Relaxed point defects in Ti3MoAl2 (P-3m1)

Each is one defect in a periodic cell, named by the atoms that it adds and removes. Nearby atoms may have rearranged, and its site needn't be the most stable one. Unless it was free, the lattice is the bulk crystal's, which may come from another functional.

One Ti vacancy (Al18Mo9Ti26), relaxed in r2SCAN:
53
Lattice="6.7144 -3.8766 -5.5104 0 7.7531 -5.5104 6.7144 3.8766 5.5104" pbc="T T T"
Mo 6.714 3.836 -8.251
Ti 4.437 5.146 -7.273
Ti 8.992 5.146 -7.273
Ti 6.714 1.274 -7.216
Al 6.714 6.461 -6.953
Al 4.466 2.585 -6.626
Al 8.963 2.585 -6.626
Al 2.233 6.452 -6.626
Al 11.196 6.452 -6.626
Al 6.714 -1.292 -6.356
Ti 6.714 3.888 -5.553
Ti 2.23 3.872 -5.482
Ti 11.199 3.872 -5.482
Al 6.714 0.916 -4.37
Al 4.457 5.158 -4.431
Al 8.972 5.158 -4.431
Ti 4.564 2.533 -3.783
Ti 8.865 2.533 -3.783
Ti 6.714 6.461 -3.777
Ti 2.238 6.562 -3.783
Ti 11.191 6.562 -3.783
Mo 4.441 0.02 -2.741
Mo 8.988 0.02 -2.741
Mo 2.259 3.889 -2.746
Mo 6.714 3.894 -2.744
Mo 11.169 3.889 -2.746
Mo 4.491 7.744 -2.744
Mo 8.937 7.744 -2.744
Ti 6.714 1.338 -1.763
Ti 4.494 5.179 -1.779
Ti 8.935 5.179 -1.779
Ti 6.714 9.025 -1.779
Ti 2.223 1.301 -1.705
Ti 11.206 1.301 -1.705
Al 4.481 2.593 -1.115
Al 8.947 2.593 -1.115
Al 6.714 6.461 -1.046
Ti 4.486 -0.005 -0.042
Ti 8.943 -0.005 -0.042
Ti 2.326 3.927 -0.042
Ti 6.714 3.886 0.028
Ti 11.103 3.927 -0.042
Ti 6.714 11.529 -0.042
Al 6.714 1.314 1.079
Al 1.912 1.48 1.14
Al 11.517 1.48 1.14
Al 4.494 5.179 1.133
Al 8.934 5.179 1.133
Al 6.714 9.024 1.133
Ti 4.389 2.534 1.728
Ti 9.04 2.534 1.728
Ti 6.714 6.461 1.894
Mo 6.714 3.852 2.764

One Mo vacancy (Al18Mo8Ti27), relaxed in r2SCAN:
53
Lattice="6.7144 -3.8766 -5.5104 0 7.7531 -5.5104 6.7144 3.8766 5.5104" pbc="T T T"
Ti 6.714 3.877 -10.961
Ti 6.714 1.409 -7.343
Ti 4.578 5.11 -7.343
Ti 8.851 5.11 -7.343
Al 6.714 -1.233 -6.551
Al 2.29 6.431 -6.551
Al 11.139 6.431 -6.551
Al 4.408 2.545 -6.534
Al 9.021 2.545 -6.534
Al 6.714 6.54 -6.534
Ti 6.714 3.877 -5.57
Al 6.714 1.233 -4.47
Al 4.425 5.198 -4.47
Al 9.004 5.198 -4.47
Ti 6.714 -1.409 -3.678
Ti 4.498 2.597 -3.719
Ti 8.931 2.597 -3.719
Ti 6.714 6.436 -3.719
Ti 2.137 6.52 -3.678
Ti 11.292 6.52 -3.678
Mo 4.487 -0.019 -2.755
Mo 8.942 -0.019 -2.755
Mo 2.227 3.895 -2.755
Mo 6.714 3.877 -2.78
Mo 11.201 3.895 -2.755
Mo 4.455 7.753 -2.755
Mo 8.974 7.753 -2.755
Ti 2.216 1.28 -1.791
Ti 6.714 1.325 -1.811
Ti 11.213 1.28 -1.791
Ti 4.504 5.153 -1.811
Ti 8.925 5.153 -1.811
Ti 6.714 9.071 -1.791
Al 4.459 2.574 -1.057
Al 8.97 2.574 -1.057
Al 6.714 6.481 -1.057
Ti 4.478 0.004 0
Ti 8.95 0.004 0
Ti 2.242 3.877 0
Ti 6.714 3.877 0
Ti 11.186 3.877 0
Ti 4.478 7.749 0
Ti 8.95 7.749 0
Al 2.306 1.332 1.024
Al 11.122 1.332 1.024
Al 6.714 8.967 1.024
Al 6.714 1.272 1.057
Al 4.459 5.179 1.057
Al 8.97 5.179 1.057
Ti 4.504 2.601 1.811
Ti 8.925 2.601 1.811
Ti 6.714 6.429 1.811
Mo 6.714 3.877 2.78

One Al vacancy (Al17Mo9Ti27), relaxed in r2SCAN:
53
Lattice="6.7144 -3.8766 -5.5104 0 7.7531 -5.5104 6.7144 3.8766 5.5104" pbc="T T T"
Mo 6.714 3.824 -8.293
Ti 6.714 1.292 -7.269
Ti 4.737 5.319 -7.21
Ti 8.692 5.319 -7.21
Al 4.474 2.651 -6.585
Al 8.955 2.651 -6.585
Al 2.294 6.425 -6.585
Al 11.135 6.425 -6.585
Al 6.714 -1.292 -6.508
Ti 6.714 3.933 -5.475
Ti 4.525 7.725 -5.475
Ti 8.904 7.725 -5.475
Al 6.714 1.281 -4.405
Al 4.457 5.158 -4.426
Al 8.972 5.158 -4.426
Ti 6.714 6.461 -3.834
Ti 4.476 2.572 -3.726
Ti 8.953 2.572 -3.726
Ti 2.227 6.467 -3.726
Ti 11.202 6.467 -3.726
Ti 6.714 -1.292 -3.531
Mo 4.431 0.026 -2.783
Mo 8.998 0.026 -2.783
Mo 2.235 3.875 -2.756
Mo 11.194 3.875 -2.756
Mo 6.714 3.863 -2.749
Mo 4.464 7.76 -2.749
Mo 8.965 7.76 -2.749
Ti 2.238 1.292 -1.758
Ti 11.191 1.292 -1.758
Ti 4.471 5.166 -1.777
Ti 8.957 5.166 -1.777
Ti 6.714 9.051 -1.777
Ti 6.714 0.991 -1.7
Al 4.535 2.554 -1.075
Al 8.894 2.554 -1.075
Al 6.714 6.461 -1.119
Ti 2.25 3.884 -0.01
Ti 6.714 3.891 -0.011
Ti 11.178 3.884 -0.01
Ti 4.489 7.746 -0.011
Ti 8.94 7.746 -0.011
Ti 6.714 11.616 -0.01
Al 2.228 1.298 1.105
Al 6.714 1.314 1.084
Al 11.201 1.298 1.105
Al 4.487 5.175 1.078
Al 8.941 5.175 1.078
Al 6.714 9.032 1.078
Ti 4.466 2.591 1.784
Ti 8.963 2.591 1.784
Ti 6.714 6.461 1.815
Mo 6.714 3.88 2.754
